Relaxed surfaces of ScInTe3 (Cmc21)

Miller indices refer to the conventional cell with roughly a = 4.3 Å, b = 22.8 Å, c = 7.1 Å. A slab's termination, or an adsorbate's site, needn't be the most stable one. Unless it was free, the lattice is the bulk crystal's, which may come from another functional.

A (010) slab (4 In, 4 Sc and 12 Te atoms), relaxed in r2SCAN+rVV10 with the first 12 atoms held:
20
Lattice="4.2781 0 0 0 7.0663 0 0 0 34.1575" pbc="T T F"
Te 2.139 5.049 11.302
Te 0 1.516 12.008
Sc 2.139 0.019 13.453
In 0 2.96 14.483
Te 0 5.708 14.867
Te 2.139 1.713 15.86
Te 2.139 5.247 18.298
Te 0 2.175 19.29
In 0 6.493 19.674
Sc 2.139 3.552 20.704
Te 0 5.049 22.15
Te 2.139 1.516 22.856
Te 0 5.302 7.505
Te 2.139 2.154 8.453
In 2.139 6.507 8.866
Sc 0 3.539 9.846
Sc 0 0.006 24.311
In 2.139 2.974 25.292
Te 2.139 5.687 25.705
Te 0 1.768 26.652
